Relaxed surfaces of HO11ZnMg10F (R-3m)

Miller indices refer to the conventional cell with roughly a = 3.0 Å, c = 171.4 Å. A slab's termination, or an adsorbate's site, needn't be the most stable one. Unless it was free, the lattice is the bulk crystal's, which may come from another functional.

A (0001) slab (2 F, 2 H, 20 Mg, 22 O and 2 Zn atoms), relaxed in r2SCAN+rVV10:
48
Lattice="2.9789 0 0 -1.4895 2.5798 0 0 0 69.2427" pbc="T T F"
F 0 0 7.081
Mg 1.489 0.86 8.038
O 0 1.72 9.252
Mg 0 0 10.463
O 1.489 0.86 11.673
Mg 0 1.72 12.883
O 0 0 14.092
Mg 1.489 0.86 15.302
O 0 1.72 16.511
Mg 0 0 17.721
O 1.489 0.86 18.931
Mg 0 1.72 20.14
O 0 0 21.35
Mg 1.489 0.86 22.559
O 0 1.72 23.769
Mg 0 0 24.978
O 1.489 0.86 26.188
Mg 0 1.72 27.397
O 0 0 28.606
Mg 1.489 0.86 29.817
O 0 1.72 31.002
Zn 0 0 32.258
O 1.489 0.86 33.362
H 1.489 0.86 34.325
H 0 1.72 34.917
O 0 1.72 35.88
Zn 0 0 36.985
O 1.489 0.86 38.24
Mg 0 1.72 39.426
O 0 0 40.636
Mg 1.489 0.86 41.846
O 0 1.72 43.055
Mg 0 0 44.264
O 1.489 0.86 45.474
Mg 0 1.72 46.683
O 0 0 47.893
Mg 1.489 0.86 49.102
O 0 1.72 50.312
Mg 0 0 51.522
O 1.489 0.86 52.731
Mg 0 1.72 53.941
O 0 0 55.151
Mg 1.489 0.86 56.36
O 0 1.72 57.57
Mg 0 0 58.78
O 1.489 0.86 59.99
Mg 0 1.72 61.205
F 0 0 62.162

A (0001) slab (2 F, 2 H, 20 Mg, 22 O and 2 Zn atoms), relaxed in r2SCAN+rVV10:
48
Lattice="2.9789 0 0 -1.4895 2.5798 0 0 0 70.9504" pbc="T T F"
H 0 0 7.089
O 0 0 8.046
Zn 1.489 0.86 9.141
O 0 1.72 10.4
Mg 0 0 11.587
O 1.489 0.86 12.797
Mg 0 1.72 14.007
O 0 0 15.216
Mg 1.489 0.86 16.426
O 0 1.72 17.635
Mg 0 0 18.845
O 1.489 0.86 20.055
Mg 0 1.72 21.264
O 0 0 22.474
Mg 1.489 0.86 23.684
O 0 1.72 24.893
Mg 0 0 26.103
O 1.489 0.86 27.313
Mg 0 1.72 28.522
O 0 0 29.732
Mg 1.489 0.86 30.942
O 0 1.72 32.153
Mg 0 0 33.368
F 1.489 0.86 34.319
F 0 0 36.632
Mg 1.489 0.86 37.582
O 0 1.72 38.798
Mg 0 0 40.008
O 1.489 0.86 41.218
Mg 0 1.72 42.428
O 0 0 43.638
Mg 1.489 0.86 44.847
O 0 1.72 46.057
Mg 0 0 47.267
O 1.489 0.86 48.476
Mg 0 1.72 49.686
O 0 0 50.896
Mg 1.489 0.86 52.105
O 0 1.72 53.315
Mg 0 0 54.524
O 1.489 0.86 55.734
Mg 0 1.72 56.944
O 0 0 58.153
Mg 1.489 0.86 59.364
O 0 1.72 60.55
Zn 0 0 61.809
O 1.489 0.86 62.904
H 1.489 0.86 63.862

A (0001) slab (4 F, 4 H, 40 Mg, 44 O and 4 Zn atoms), relaxed in r2SCAN+rVV10 with the first 50 atoms held:
96
Lattice="2.9789 0 0 -1.4895 2.5798 0 0 0 126.4546" pbc="T T F"
H 1.489 0.86 34.331
H 0 1.72 34.912
O 0 1.72 35.875
Zn 0 0 36.982
O 1.489 0.86 38.241
Mg 0 1.72 39.423
O 0 0 40.63
Mg 1.489 0.86 41.835
O 0 1.72 43.041
Mg 0 0 44.247
O 1.489 0.86 45.453
Mg 0 1.72 46.659
O 0 0 47.866
Mg 1.489 0.86 49.072
O 0 1.72 50.278
Mg 0 0 51.484
O 1.489 0.86 52.69
Mg 0 1.72 53.896
O 0 0 55.102
Mg 1.489 0.86 56.308
O 0 1.72 57.514
Mg 0 0 58.72
O 1.489 0.86 59.926
Mg 0 1.72 61.137
F 0 0 62.083
F 0 1.72 64.372
Mg 0 0 65.317
O 1.489 0.86 66.528
Mg 0 1.72 67.735
O 0 0 68.941
Mg 1.489 0.86 70.147
O 0 1.72 71.353
Mg 0 0 72.559
O 1.489 0.86 73.765
Mg 0 1.72 74.971
O 0 0 76.177
Mg 1.489 0.86 77.383
O 0 1.72 78.589
Mg 0 0 79.795
O 1.489 0.86 81.001
Mg 0 1.72 82.207
O 0 0 83.413
Mg 1.489 0.86 84.619
O 0 1.72 85.825
Mg 0 0 87.032
O 1.489 0.86 88.213
Zn 0 1.72 89.472
O 0 0 90.579
H 0 0 91.542
H 1.489 0.86 92.124
F 0 0 7.072
Mg 1.489 0.86 8.03
O 0 1.72 9.245
Mg 0 0 10.456
O 1.489 0.86 11.667
Mg 0 1.72 12.877
O 0 0 14.087
Mg 1.489 0.86 15.298
O 0 1.72 16.508
Mg 0 0 17.718
O 1.489 0.86 18.929
Mg 0 1.72 20.139
O 0 0 21.349
Mg 1.489 0.86 22.559
O 0 1.72 23.769
Mg 0 0 24.979
O 1.489 0.86 26.189
Mg 0 1.72 27.399
O 0 0 28.609
Mg 1.489 0.86 29.82
O 0 1.72 31.006
Zn 0 0 32.263
O 1.489 0.86 33.367
O 1.489 0.86 93.087
Zn 0 1.72 94.192
O 0 0 95.449
Mg 1.489 0.86 96.635
O 0 1.72 97.845
Mg 0 0 99.055
O 1.489 0.86 100.265
Mg 0 1.72 101.475
O 0 0 102.685
Mg 1.489 0.86 103.896
O 0 1.72 105.106
Mg 0 0 106.316
O 1.489 0.86 107.526
Mg 0 1.72 108.736
O 0 0 109.946
Mg 1.489 0.86 111.157
O 0 1.72 112.367
Mg 0 0 113.577
O 1.489 0.86 114.788
Mg 0 1.72 115.998
O 0 0 117.21
Mg 1.489 0.86 118.425
F 0 1.72 119.383
